Relaxed point defects in InGaN2 (Pmc21)

Each is one defect in a periodic cell, named by the atoms that it adds and removes. Nearby atoms may have rearranged, and its site needn't be the most stable one. Unless it was free, the lattice is the bulk crystal's, which may come from another functional.

One interstitial Cu atom (CuGa12In12N24), relaxed in r2SCAN with the lattice free:
49
Lattice="3.3655 -5.8921 5.4927 3.3646 -5.9091 -5.5105 3.3641 11.8007 0.0186" pbc="T T T"
N 6.725 4.801 -4.923
N 5.042 2.094 -4.707
Ga 5.046 -3.898 -2.753
In 6.723 -1.051 -2.776
Ga 5.031 1.996 -2.761
In 3.363 -1.028 -2.744
In 6.724 4.877 -2.733
Ga 5.094 7.884 -2.671
N 3.381 -4.826 -2.171
N 6.704 -4.83 -2.169
N 3.358 1.081 -2.19
N 6.724 1.072 -2.235
N 5.054 -8.001 -2.002
N 5.043 -2.113 -1.967
N 5.028 3.791 -1.993
N 1.69 -2.103 -1.937
Ga 5.148 -7.856 -0.085
In 6.725 0.887 -0.102
Ga 4.938 3.936 -0.077
In 6.752 -10.787 0.013
In 3.366 -4.851 0.016
In 6.722 -4.87 0.016
Ga 1.685 -2.004 0.019
Ga 5.035 -2.02 -0.011
Ga 8.41 -2.019 0.015
In 3.335 0.998 -0.012
Ga 1.677 3.893 -0.004
In 3.36 6.936 0.03
N 6.756 -6.974 0.561
N 3.368 -1.092 0.562
N 6.719 -1.13 0.573
N 3.333 4.825 0.561
N 6.726 4.849 0.551
N 5.047 -3.789 0.796
N 1.689 2.112 0.801
N 5.002 2.087 0.782
N 8.44 2.097 0.792
N 5.043 8.012 0.81
Cu 6.717 2.979 1.302
Ga 5.054 -3.874 2.748
In 3.377 -1.013 2.735
In 6.71 -1 2.744
Ga 4.987 1.987 2.817
Ga 5.044 7.919 2.757
In 6.727 4.967 2.877
N 3.363 -4.761 3.339
N 6.725 1.096 3.334
N 5.045 -2.096 3.539
N 5.031 3.804 3.568

Zr in place of one Ga atom (Ga15In16N32Zr, charge +1), loosely relaxed in r2SCAN:
64
Lattice="-6.6872 5.8551 5.4524 -6.6872 5.8551 -5.4524 -6.6872 -5.8551 5.4524" pbc="T T T"
In -6.716 4.786 -2.737
N -10.057 6.929 -2.173
N -5.018 3.775 -1.953
N -8.381 3.753 -1.944
In -10.004 0.999 -0.053
Ga -11.702 3.901 -0.051
In -6.686 1.026 0.002
In -3.348 1.026 0.002
Ga -8.366 3.865 -0.004
Ga -5.016 3.867 -0.008
In -10.045 6.881 -0.007
Ga -11.705 9.722 -0.006
N -13.37 4.784 0.544
N -10.036 4.785 0.546
N -13.378 10.638 0.546
N -6.692 4.76 0.558
N -11.704 2.091 0.7
N -8.371 2.087 0.776
N -5.017 2.095 0.773
N -11.705 7.952 0.783
In -10.006 -1.071 2.715
In -6.691 -1.01 2.723
In -3.343 -1.008 2.723
Ga -15.105 1.986 2.718
Ga -8.302 1.984 2.718
Ga -5.017 1.989 2.715
In -6.681 4.822 2.726
In -13.415 4.897 2.711
In -9.995 4.897 2.713
Ga -15.051 7.847 2.715
Ga -11.705 7.849 2.723
Zr -11.704 1.971 2.76
N -16.726 6.924 3.24
N -13.482 1.017 3.318
N -9.926 1.016 3.318
N -6.663 1.072 3.279
N -13.382 6.955 3.286
N -10.028 6.955 3.286
N -8.34 -2.102 3.508
N -5.016 -2.093 3.468
N -15.041 3.763 3.495
N -8.368 3.762 3.495
N -5.017 3.759 3.506
N -11.705 3.883 3.521
In -6.717 -4.856 5.401
Ga -8.353 -1.993 5.447
In -6.677 1.026 5.445
Ga -15.045 3.869 5.44
Ga -8.366 3.87 5.44
In -13.412 0.988 5.51
In -9.996 0.988 5.51
Ga -11.705 3.914 5.484
N -10.027 -1.095 6.009
N -16.719 4.783 5.999
N -13.387 4.792 6.008
N -10.023 4.793 6.008
N -8.351 -3.769 6.229
N -15.065 2.099 6.228
N -11.704 2.093 6.175
N -8.344 2.1 6.228
Ga -11.704 1.99 8.143
In -10.04 -1.034 8.177
Ga -15.045 1.991 8.168
N -13.37 1.069 8.693

Zr in place of one Ga atom (Ga15In16N32Zr, charge +1), relaxed in HSE06:
64
Lattice="-6.6872 5.8551 5.4524 -6.6872 5.8551 -5.4524 -6.6872 -5.8551 5.4524" pbc="T T T"
In -6.714 4.789 -2.735
N -10.056 6.926 -2.17
N -5.017 3.778 -1.957
N -8.38 3.757 -1.949
In -10.005 0.998 -0.049
In -6.686 1.025 0.002
In -3.348 1.026 0.003
Ga -11.704 3.898 -0.049
Ga -8.368 3.863 -0.005
Ga -5.017 3.867 -0.008
In -13.366 6.88 -0.005
In -10.043 6.88 -0.005
Ga -11.704 9.723 -0.006
N -13.371 4.786 0.548
N -10.038 4.786 0.549
N -6.693 4.764 0.559
N -13.378 10.641 0.55
N -11.704 2.086 0.709
N -8.371 2.082 0.773
N -5.017 2.092 0.769
N -11.705 7.949 0.778
In -10.007 -1.067 2.717
In -6.691 -1.009 2.724
In -3.343 -1.009 2.723
Ga -15.104 1.985 2.718
Ga -8.305 1.985 2.718
Ga -5.017 1.988 2.716
In -6.682 4.822 2.726
In -13.412 4.896 2.712
In -9.997 4.896 2.713
Ga -15.051 7.847 2.715
Ga -11.705 7.849 2.721
Zr -11.704 1.972 2.757
N -16.725 6.921 3.246
N -13.467 1.024 3.315
N -9.942 1.023 3.315
N -6.666 1.071 3.282
N -13.382 6.951 3.288
N -10.027 6.951 3.288
N -8.342 -2.098 3.504
N -5.017 -2.089 3.467
N -15.039 3.766 3.491
N -8.369 3.766 3.491
N -5.017 3.763 3.503
N -11.705 3.87 3.513
In -6.716 -4.856 5.404
Ga -8.354 -1.992 5.448
Ga -15.042 3.869 5.44
Ga -8.366 3.87 5.44
In -13.409 0.989 5.51
In -9.999 0.989 5.51
Ga -11.704 3.912 5.482
N -10.028 -1.091 6.012
N -16.718 4.785 6.003
N -13.384 4.794 6.01
N -10.024 4.794 6.009
N -8.35 -3.773 6.226
N -15.063 2.096 6.224
N -11.704 2.089 6.174
N -8.346 2.096 6.224
Ga -11.704 1.989 8.146
In -10.039 -1.034 8.178
Ga -15.045 1.992 8.167
N -13.371 1.066 8.699

Zr in place of one Ga atom (Ga15In16N32Zr, atomic moments summing to 0.6 μB), loosely relaxed in HSE06:
64
Lattice="-6.6872 5.8551 5.4524 -6.6872 5.8551 -5.4524 -6.6872 -5.8551 5.4524" pbc="T T T"
In -6.713 4.792 -2.743
N -10.056 6.93 -2.179
N -8.381 3.758 -1.956
N -5.019 3.772 -1.963
In -10.006 0.995 -0.058
Ga -11.706 3.904 -0.057
In -6.687 1.024 -0.006
In -3.35 1.025 -0.007
Ga -8.368 3.866 -0.013
Ga -5.019 3.868 -0.017
In -10.044 6.88 -0.014
Ga -11.706 9.724 -0.014
N -13.373 4.786 0.541
N -10.038 4.786 0.541
N -13.38 10.638 0.544
N -6.694 4.762 0.553
N -11.706 2.091 0.696
N -8.372 2.085 0.765
N -5.019 2.094 0.763
N -11.706 7.95 0.769
In -10.012 -1.065 2.709
In -6.692 -1.006 2.714
In -3.345 -1.006 2.714
Ga -15.104 1.987 2.708
Zr -11.706 1.969 2.744
Ga -8.308 1.986 2.708
Ga -5.019 1.988 2.707
In -6.684 4.826 2.718
In -13.415 4.897 2.704
In -9.997 4.897 2.704
Ga -15.051 7.847 2.706
Ga -11.706 7.846 2.711
N -16.727 6.925 3.238
N -13.472 1.026 3.31
N -9.941 1.025 3.31
N -6.669 1.074 3.274
N -13.382 6.952 3.28
N -10.03 6.952 3.28
N -8.344 -2.098 3.496
N -5.019 -2.09 3.461
N -15.042 3.765 3.485
N -8.37 3.764 3.484
N -5.019 3.762 3.495
N -11.706 3.87 3.507
In -6.719 -4.86 5.396
Ga -8.356 -1.989 5.439
In -6.681 1.024 5.438
Ga -15.044 3.871 5.431
Ga -8.367 3.871 5.431
In -13.411 0.987 5.503
In -10.001 0.988 5.503
Ga -11.705 3.913 5.475
N -10.03 -1.093 6.005
N -16.719 4.782 5.996
N -13.386 4.793 6.002
N -10.025 4.793 6.002
N -8.353 -3.769 6.218
N -15.064 2.098 6.218
N -11.706 2.092 6.169
N -8.348 2.099 6.217
Ga -11.706 1.989 8.137
In -10.041 -1.03 8.17
Ga -15.048 1.991 8.159
N -13.372 1.07 8.692

Hf in place of one Ga atom (Ga15HfIn16N32, charge +1), loosely relaxed in r2SCAN:
64
Lattice="-6.6872 5.8551 5.4524 -6.6872 5.8551 -5.4524 -6.6872 -5.8551 5.4524" pbc="T T T"
In -6.714 4.79 -2.736
N -10.052 6.928 -2.174
N -5.018 3.774 -1.953
N -8.379 3.755 -1.946
In -10.007 1.002 -0.049
In -6.686 1.025 0.002
In -3.348 1.027 0.002
Ga -11.702 3.9 -0.045
Ga -8.366 3.866 -0.005
Ga -5.016 3.868 -0.008
In -10.044 6.88 -0.006
Ga -11.705 9.723 -0.006
N -13.371 4.783 0.546
N -10.036 4.785 0.547
N -13.378 10.639 0.547
N -6.692 4.764 0.556
N -11.704 2.093 0.722
N -8.371 2.087 0.775
N -5.017 2.096 0.773
N -11.705 7.952 0.781
In -10.009 -1.066 2.717
In -6.69 -1.011 2.722
In -3.344 -1.01 2.722
Ga -15.098 1.985 2.718
Ga -8.309 1.985 2.717
Ga -5.017 1.988 2.716
In -6.682 4.823 2.726
In -13.411 4.891 2.713
In -9.998 4.892 2.714
Ga -15.05 7.846 2.715
Ga -11.705 7.848 2.722
Hf -11.703 1.968 2.756
N -16.726 6.924 3.244
N -13.457 1.029 3.31
N -9.95 1.028 3.31
N -6.668 1.072 3.278
N -13.381 6.95 3.285
N -10.029 6.951 3.285
N -8.343 -2.1 3.506
N -5.016 -2.094 3.474
N -15.041 3.762 3.496
N -8.368 3.762 3.495
N -5.017 3.759 3.506
N -11.705 3.855 3.512
In -6.714 -4.854 5.405
Ga -8.354 -1.991 5.447
In -6.679 1.024 5.446
Ga -15.045 3.87 5.441
Ga -8.365 3.871 5.44
In -13.408 0.991 5.505
In -10 0.991 5.506
Ga -11.705 3.908 5.478
N -10.028 -1.092 6.008
N -16.719 4.785 6
N -13.384 4.79 6.005
N -10.025 4.792 6.004
N -8.351 -3.768 6.229
N -15.063 2.099 6.227
N -11.704 2.093 6.181
N -8.346 2.099 6.227
Ga -11.704 1.989 8.145
In -10.04 -1.033 8.178
Ga -15.046 1.99 8.168
N -13.37 1.07 8.697

Hf in place of one Ga atom (Ga15HfIn16N32, charge +1), loosely relaxed in HSE06:
64
Lattice="-6.6872 5.8551 5.4524 -6.6872 5.8551 -5.4524 -6.6872 -5.8551 5.4524" pbc="T T T"
In -6.711 4.797 -2.735
N -10.051 6.928 -2.171
N -8.377 3.76 -1.951
N -5.017 3.777 -1.959
In -10.009 0.999 -0.044
In -6.687 1.023 0.003
In -3.347 1.024 0.003
Ga -11.704 3.894 -0.043
Ga -8.368 3.864 -0.006
Ga -5.018 3.867 -0.01
In -10.041 6.879 -0.005
Ga -11.704 9.723 -0.007
N -13.37 4.786 0.549
N -10.039 4.785 0.549
N -6.694 4.765 0.558
N -13.377 10.641 0.551
N -11.704 2.087 0.732
N -8.372 2.083 0.773
N -5.017 2.092 0.769
N -11.704 7.949 0.776
In -10.01 -1.059 2.717
In -6.691 -1.009 2.723
In -3.343 -1.008 2.722
Ga -15.095 1.984 2.717
Ga -8.314 1.984 2.717
Ga -5.017 1.986 2.715
In -6.683 4.824 2.726
In -13.406 4.89 2.713
In -10.003 4.89 2.714
Ga -15.05 7.847 2.716
Ga -11.704 7.847 2.719
Hf -11.703 1.976 2.751
N -13.44 1.039 3.307
N -9.968 1.038 3.308
N -6.672 1.072 3.281
N -16.725 6.921 3.251
N -13.381 6.948 3.287
N -10.028 6.948 3.288
N -8.345 -2.096 3.502
N -5.017 -2.089 3.471
N -15.038 3.765 3.49
N -11.705 3.845 3.507
N -8.371 3.765 3.49
N -5.017 3.762 3.501
In -6.712 -4.855 5.409
Ga -8.354 -1.991 5.446
In -6.681 1.024 5.447
Ga -15.042 3.87 5.44
Ga -8.365 3.87 5.439
In -13.406 0.99 5.506
In -10.002 0.99 5.506
Ga -11.704 3.906 5.477
N -10.029 -1.091 6.011
N -16.718 4.785 6.003
N -13.382 4.791 6.008
N -10.026 4.792 6.007
N -8.35 -3.772 6.225
N -15.061 2.095 6.223
N -11.704 2.088 6.181
N -8.348 2.096 6.224
In -10.038 -1.032 8.178
Ga -15.045 1.992 8.168
Ga -11.704 1.989 8.151
N -13.371 1.067 8.703

Hf in place of one Ga atom (Ga15HfIn16N32, atomic moments summing to 0.6 μB), loosely relaxed in HSE06:
64
Lattice="-6.6872 5.8551 5.4524 -6.6872 5.8551 -5.4524 -6.6872 -5.8551 5.4524" pbc="T T T"
In -6.71 4.795 -2.742
N -10.052 6.929 -2.179
N -8.379 3.76 -1.958
N -5.019 3.771 -1.963
In -10.008 0.996 -0.054
Ga -11.706 3.903 -0.053
In -6.688 1.024 -0.006
In -3.351 1.024 -0.007
Ga -8.368 3.867 -0.014
Ga -5.019 3.868 -0.017
In -10.043 6.879 -0.014
Ga -11.706 9.724 -0.014
N -13.373 4.786 0.541
N -10.038 4.786 0.542
N -13.38 10.638 0.545
N -6.694 4.765 0.551
N -11.706 2.093 0.711
N -8.372 2.086 0.764
N -5.019 2.094 0.764
N -11.706 7.949 0.768
In -10.015 -1.062 2.71
In -6.691 -1.008 2.713
In -3.346 -1.007 2.713
Ga -15.1 1.988 2.707
Hf -11.706 1.968 2.74
Ga -8.313 1.988 2.707
Ga -5.019 1.988 2.707
In -6.684 4.827 2.718
In -13.412 4.892 2.704
In -9.999 4.892 2.705
Ga -15.051 7.846 2.707
Ga -11.706 7.845 2.71
N -16.727 6.926 3.243
N -13.454 1.035 3.303
N -9.959 1.034 3.303
N -6.673 1.074 3.273
N -13.382 6.949 3.279
N -10.031 6.949 3.279
N -8.346 -2.096 3.495
N -5.018 -2.09 3.465
N -15.043 3.766 3.485
N -11.706 3.849 3.5
N -8.369 3.765 3.485
N -5.019 3.762 3.495
In -6.717 -4.858 5.4
Ga -8.356 -1.988 5.438
In -6.682 1.023 5.438
Ga -15.045 3.871 5.431
Ga -8.366 3.872 5.431
In -13.407 0.99 5.5
In -10.005 0.99 5.5
Ga -11.705 3.907 5.471
N -10.03 -1.09 6.003
N -16.719 4.782 5.997
N -13.384 4.792 5.999
N -10.027 4.792 5.999
N -8.354 -3.769 6.217
N -15.063 2.097 6.217
N -11.706 2.092 6.176
N -8.349 2.098 6.217
Ga -11.706 1.989 8.141
In -10.041 -1.028 8.17
Ga -15.049 1.991 8.159
N -13.373 1.071 8.696

Sn in place of one In atom (Ga16In15N32Sn, charge +1), relaxed in r2SCAN:
64
Lattice="-6.6872 5.8551 5.4524 -6.6872 5.8551 -5.4524 -6.6872 -5.8551 5.4524" pbc="T T T"
In -6.683 4.832 -2.707
N -10.026 6.933 -2.179
N -8.358 3.769 -1.957
N -5.008 3.768 -1.956
Sn -13.372 1.022 0.004
In -9.996 1.008 -0.014
In -6.683 1.025 -0.003
In -3.369 1.008 -0.013
Ga -11.704 3.884 -0.022
Ga -8.358 3.874 -0.011
Ga -5.007 3.875 -0.01
In -10.033 6.874 0.001
Ga -11.676 9.73 -0.018
N -10.039 4.773 0.548
N -6.683 4.789 0.549
N -13.371 10.705 0.537
N -13.37 4.775 0.555
N -11.736 2.052 0.743
N -8.359 2.1 0.776
N -5.006 2.1 0.775
N -11.708 7.964 0.77
In -10.024 -1.012 2.724
In -6.683 -1.01 2.71
In -3.343 -1.013 2.722
Ga -15.045 1.979 2.731
Ga -11.698 1.977 2.73
Ga -8.353 1.991 2.721
Ga -5.014 1.99 2.721
In -16.709 4.838 2.721
In -13.372 4.843 2.731
In -10.033 4.838 2.72
In -6.682 4.827 2.712
Ga -15.037 7.846 2.715
Ga -11.704 7.846 2.716
N -13.372 1.071 3.26
N -10.028 1.079 3.273
N -6.683 1.077 3.274
N -16.708 6.929 3.272
N -13.371 6.932 3.276
N -10.032 6.929 3.272
N -8.351 -2.087 3.495
N -5.016 -2.089 3.494
N -15.042 3.755 3.492
N -11.7 3.755 3.49
N -8.355 3.774 3.496
N -5.011 3.773 3.497
Ga -8.349 -1.971 5.431
In -13.37 1.018 5.434
In -6.683 1.016 5.446
Ga -15.036 3.862 5.443
Ga -11.705 3.863 5.441
Ga -8.378 3.876 5.433
In -10.019 1.019 5.453
N -10.014 -1.082 6.001
N -16.706 4.782 6.002
N -13.371 4.784 5.991
N -10.036 4.782 6.001
N -8.318 -3.802 6.197
N -15.037 2.081 6.234
N -11.704 2.082 6.233
N -8.345 2.11 6.222
Ga -15.062 1.997 8.175
Ga -11.679 1.995 8.173
N -13.37 1.077 8.806

Sn in place of one In atom (Ga16In15N32Sn, charge +1), relaxed in HSE06:
64
Lattice="-6.6872 5.8551 5.4524 -6.6872 5.8551 -5.4524 -6.6872 -5.8551 5.4524" pbc="T T T"
In -6.684 4.838 -2.707
N -10.022 6.933 -2.177
N -8.357 3.771 -1.96
N -5.01 3.771 -1.961
Sn -13.369 1.019 0.006
In -10.007 1.006 -0.011
In -6.684 1.021 -0.001
In -3.361 1.006 -0.011
Ga -11.707 3.884 -0.021
Ga -8.36 3.873 -0.01
Ga -5.007 3.872 -0.011
In -10.033 6.873 0.001
Ga -11.678 9.732 -0.021
N -13.371 10.716 0.54
N -13.371 4.781 0.555
N -10.041 4.775 0.55
N -6.683 4.788 0.555
N -11.746 2.048 0.738
N -8.363 2.094 0.769
N -5.004 2.093 0.769
N -11.706 7.963 0.764
In -10.025 -1.011 2.723
In -6.683 -1.009 2.711
In -3.341 -1.011 2.724
Ga -15.04 1.98 2.729
Ga -11.699 1.981 2.73
Ga -8.355 1.989 2.719
Ga -5.012 1.988 2.719
In -16.709 4.839 2.721
In -13.37 4.843 2.73
In -10.031 4.839 2.721
In -6.685 4.83 2.717
Ga -15.037 7.845 2.714
Ga -11.704 7.845 2.713
N -13.37 1.07 3.27
N -10.031 1.076 3.276
N -6.684 1.075 3.276
N -16.71 6.927 3.276
N -13.37 6.93 3.279
N -10.032 6.928 3.276
N -8.351 -2.086 3.49
N -5.015 -2.085 3.491
N -15.041 3.759 3.486
N -11.699 3.76 3.488
N -8.356 3.775 3.493
N -5.012 3.775 3.491
Ga -8.347 -1.972 5.43
In -13.37 1.015 5.445
In -6.683 1.02 5.446
Ga -15.037 3.864 5.441
Ga -11.703 3.863 5.443
Ga -8.376 3.876 5.432
In -10.021 1.017 5.454
N -10.013 -1.082 6.002
N -16.708 4.783 6.004
N -13.37 4.783 5.995
N -10.033 4.784 6.005
N -8.307 -3.808 6.19
N -15.038 2.079 6.23
N -11.703 2.078 6.231
N -8.347 2.107 6.217
Ga -15.063 1.996 8.173
Ga -11.679 1.997 8.175
N -13.371 1.075 8.818

Sn in place of one In atom (Ga16In15N32Sn, atomic moments summing to 0.6 μB), relaxed in HSE06:
64
Lattice="-6.6872 5.8551 5.4524 -6.6872 5.8551 -5.4524 -6.6872 -5.8551 5.4524" pbc="T T T"
In -6.683 4.837 -2.707
N -10.024 6.933 -2.176
N -8.357 3.769 -1.96
N -5.009 3.77 -1.959
Sn -13.37 1.018 0.003
In -10.003 1.005 -0.012
In -6.683 1.02 -0.002
In -3.364 1.005 -0.012
Ga -11.706 3.887 -0.023
Ga -8.358 3.873 -0.011
Ga -5.008 3.873 -0.011
In -10.033 6.871 0.001
Ga -11.677 9.731 -0.021
N -13.37 10.705 0.54
N -13.37 4.779 0.557
N -10.038 4.772 0.552
N -6.683 4.787 0.555
N -11.74 2.054 0.741
N -8.361 2.095 0.77
N -5.005 2.095 0.771
N -11.707 7.962 0.766
In -10.026 -1.01 2.724
In -6.683 -1.008 2.711
In -3.341 -1.01 2.723
Ga -15.041 1.979 2.73
Ga -11.699 1.979 2.73
Ga -8.354 1.988 2.718
Ga -5.013 1.988 2.718
In -16.71 4.84 2.721
In -13.371 4.846 2.73
In -10.031 4.841 2.721
In -6.683 4.83 2.716
Ga -15.037 7.845 2.713
Ga -11.704 7.845 2.714
N -13.37 1.071 3.27
N -10.029 1.078 3.276
N -6.683 1.076 3.276
N -16.708 6.929 3.277
N -13.371 6.932 3.279
N -10.033 6.929 3.277
N -8.352 -2.085 3.491
N -5.015 -2.085 3.491
N -15.041 3.759 3.489
N -11.7 3.759 3.488
N -8.355 3.773 3.493
N -5.011 3.773 3.493
Ga -8.348 -1.969 5.43
In -13.37 1.014 5.44
In -6.683 1.016 5.445
Ga -15.037 3.865 5.441
Ga -11.704 3.865 5.441
Ga -8.377 3.876 5.431
In -10.021 1.016 5.453
N -10.015 -1.083 6.005
N -16.707 4.782 6.006
N -13.37 4.783 5.996
N -10.034 4.782 6.005
N -8.314 -3.801 6.194
N -15.037 2.081 6.231
N -11.703 2.081 6.23
N -8.347 2.107 6.218
Ga -15.063 1.996 8.172
Ga -11.678 1.996 8.172
N -13.37 1.078 8.809

Ge in place of one Ga atom (Ga39GeIn40N80, charge +1), relaxed in r2SCAN:
160
Lattice="13.3744 0 0 6.6872 5.8551 -10.9049 6.6872 11.7102 5.4524" pbc="T T T"
In 6.694 4.823 -8.185
In 10.024 4.824 -8.184
In 13.375 4.839 -8.183
In 16.717 4.839 -8.183
Ge 8.358 7.844 -8.182
Ga 15.044 7.843 -8.184
Ga 11.709 7.861 -8.194
Ga 18.381 7.86 -8.194
In 10.045 10.71 -8.182
In 13.379 10.697 -8.178
In 16.713 10.696 -8.178
In 20.047 10.709 -8.182
N 13.359 6.931 -7.624
N 16.732 6.932 -7.624
N 6.752 6.958 -7.634
N 9.966 6.958 -7.634
N 13.374 12.785 -7.624
N 16.718 12.784 -7.624
N 20.066 12.783 -7.621
N 23.399 12.784 -7.621
N 11.696 9.623 -7.403
N 15.046 9.618 -7.402
N 18.396 9.622 -7.403
N 21.733 9.569 -7.429
Ga 5.011 3.869 -5.455
Ga 8.359 3.866 -5.455
Ga 11.706 3.87 -5.455
Ga 15.046 3.869 -5.457
Ga 11.704 9.728 -5.456
Ga 15.046 9.727 -5.455
Ga 18.388 9.727 -5.456
In 13.374 12.728 -5.452
In 16.718 12.728 -5.452
Ga 15.045 15.575 -5.462
Ga 18.392 15.578 -5.46
Ga 21.732 15.58 -5.461
Ga 25.072 15.578 -5.46
In 6.689 6.868 -5.425
In 10.031 6.869 -5.425
In 13.377 6.871 -5.449
In 16.717 6.87 -5.449
Ga 8.359 9.719 -5.441
In 20.062 12.734 -5.447
In 23.404 12.734 -5.447
N 6.686 4.783 -4.903
N 10.031 4.783 -4.903
N 13.376 4.781 -4.894
N 16.716 4.781 -4.894
N 10.024 10.635 -4.912
N 13.372 10.637 -4.899
N 16.719 10.637 -4.899
N 20.068 10.635 -4.912
N 13.375 16.495 -4.895
N 16.715 16.495 -4.895
N 20.06 16.494 -4.899
N 23.404 16.494 -4.899
N 8.36 7.945 -4.674
N 11.702 7.946 -4.683
N 15.048 7.947 -4.679
N 18.393 7.946 -4.683
N 11.704 13.804 -4.675
N 15.046 13.803 -4.675
N 18.388 13.804 -4.674
N 21.733 13.805 -4.675
Ga 5.018 1.989 -2.732
Ga 8.36 1.987 -2.732
Ga 11.703 1.989 -2.732
Ga 15.048 1.986 -2.736
In 6.688 4.837 -2.723
In 10.031 4.837 -2.723
In 13.379 4.837 -2.722
In 16.715 4.837 -2.723
Ga 8.363 7.845 -2.722
Ga 11.707 7.843 -2.731
Ga 15.05 7.845 -2.733
Ga 18.393 7.843 -2.731
In 10.033 10.698 -2.729
In 13.376 10.696 -2.725
In 16.719 10.697 -2.725
In 20.062 10.697 -2.728
Ga 11.705 13.7 -2.729
Ga 15.045 13.691 -2.73
Ga 18.388 13.7 -2.729
Ga 21.733 13.7 -2.73
N 6.69 6.93 -2.177
N 10.035 6.93 -2.177
N 13.379 6.93 -2.175
N 16.721 6.93 -2.175
N 10.033 12.79 -2.175
N 13.374 12.788 -2.17
N 16.719 12.788 -2.171
N 20.06 12.79 -2.174
N 8.36 3.765 -1.95
N 8.361 9.625 -1.954
N 11.703 9.621 -1.954
N 15.048 9.621 -1.952
N 18.392 9.621 -1.954
N 18.386 15.488 -1.95
N 5.014 3.766 -1.95
N 11.705 3.766 -1.949
N 15.047 3.754 -1.931
N 11.707 15.488 -1.95
N 15.046 15.475 -1.948
N 21.733 15.48 -1.95
In 3.353 1.009 -0.009
In 6.688 1.017 -0.002
In 10.029 1.018 -0.002
In 13.365 1.009 -0.009
Ga 5.015 3.873 -0.008
Ga 8.357 3.87 -0.005
Ga 11.699 3.873 -0.008
Ga 15.045 3.892 0.005
In 6.687 6.872 -0.002
In 10.032 6.872 -0.001
In 13.374 6.879 -0.005
In 16.718 6.88 -0.005
Ga 8.358 9.726 -0.006
Ga 11.702 9.726 -0.006
Ga 15.046 9.727 -0.006
Ga 18.389 9.726 -0.006
In 10.031 12.728 -0.002
In 13.375 12.728 0.002
In 16.719 12.728 0.002
In 20.062 12.728 -0.002
N 3.34 4.783 0.56
N 6.684 4.78 0.555
N 10.031 4.78 0.555
N 13.375 4.782 0.559
N 10.03 10.639 0.553
N 13.373 10.637 0.553
N 16.718 10.638 0.553
N 20.061 10.639 0.553
N 1.672 2.091 0.836
N 5.006 2.091 0.775
N 8.359 2.09 0.777
N 11.711 2.091 0.775
N 8.359 7.946 0.772
N 11.703 7.946 0.775
N 15.046 7.946 0.774
N 18.39 7.946 0.775
N 11.702 13.803 0.777
N 15.047 13.803 0.776
N 18.392 13.803 0.777
N 21.734 13.802 0.776
Ga 5.016 7.842 2.719
Ga 8.358 7.842 2.718
Ga 11.7 7.841 2.719
Ga 15.044 7.846 2.718
In 6.687 10.691 2.722
In 10.031 10.691 2.722
In 13.374 10.695 2.724
In 16.719 10.695 2.725
N 10.029 12.786 3.287
N 13.374 12.787 3.281
N 16.721 12.787 3.281
N 20.067 12.786 3.287
N 8.359 9.62 3.501
N 11.703 9.618 3.502
N 15.046 9.62 3.5
N 18.39 9.619 3.502

Ge in place of one Ga atom (Ga15GeIn16N32, charge +1), relaxed in HSE06:
64
Lattice="-6.6872 5.8551 5.4524 -6.6872 5.8551 -5.4524 -6.6872 -5.8551 5.4524" pbc="T T T"
In -6.68 4.823 -2.734
N -10.017 6.922 -2.177
N -8.356 3.775 -1.961
N -5.016 3.764 -1.956
In -10.018 1.007 -0.008
In -6.684 1.017 0.002
In -3.349 1.019 0.003
Ga -11.703 3.891 0.002
Ga -8.361 3.872 -0.012
Ga -5.016 3.868 -0.008
In -10.033 6.872 -0.004
Ga -11.703 9.721 -0.01
N -6.69 4.785 0.549
N -13.374 4.782 0.558
N -10.033 4.782 0.557
N -13.375 10.641 0.556
N -11.704 2.087 0.832
N -8.365 2.089 0.766
N -5.017 2.091 0.772
N -11.704 7.942 0.767
In -10.041 -1.031 2.718
In -6.686 -1.021 2.72
In -3.348 -1.022 2.72
Ga -15.055 2.005 2.706
Ge -11.704 1.987 2.718
Ga -8.354 2.005 2.706
Ga -5.017 1.987 2.717
In -6.685 4.839 2.725
In -13.393 4.852 2.72
In -10.015 4.852 2.719
Ga -15.044 7.842 2.718
Ga -11.703 7.838 2.715
N -13.308 1.102 3.266
N -10.099 1.102 3.266
N -6.703 1.068 3.276
N -16.721 6.93 3.285
N -13.372 6.923 3.283
N -10.035 6.923 3.283
N -8.365 -2.079 3.491
N -5.017 -2.094 3.512
N -11.703 3.712 3.466
N -15.044 3.769 3.496
N -8.363 3.769 3.496
N -5.017 3.766 3.496
In -6.702 -4.848 5.445
Ga -8.359 -1.982 5.44
In -6.687 1.017 5.449
Ga -15.046 3.868 5.445
Ga -8.361 3.868 5.445
In -13.373 1.013 5.476
In -10.035 1.013 5.477
Ga -11.704 3.859 5.456
N -10.03 -1.07 6.001
N -16.719 4.786 6.008
N -13.367 4.778 5.994
N -10.04 4.779 5.994
N -8.355 -3.766 6.219
N -15.046 2.086 6.219
N -11.704 2.086 6.227
N -8.361 2.086 6.219
In -10.036 -1.017 8.177
Ga -15.05 1.988 8.17
Ga -11.704 1.987 8.176
N -13.374 1.075 8.739
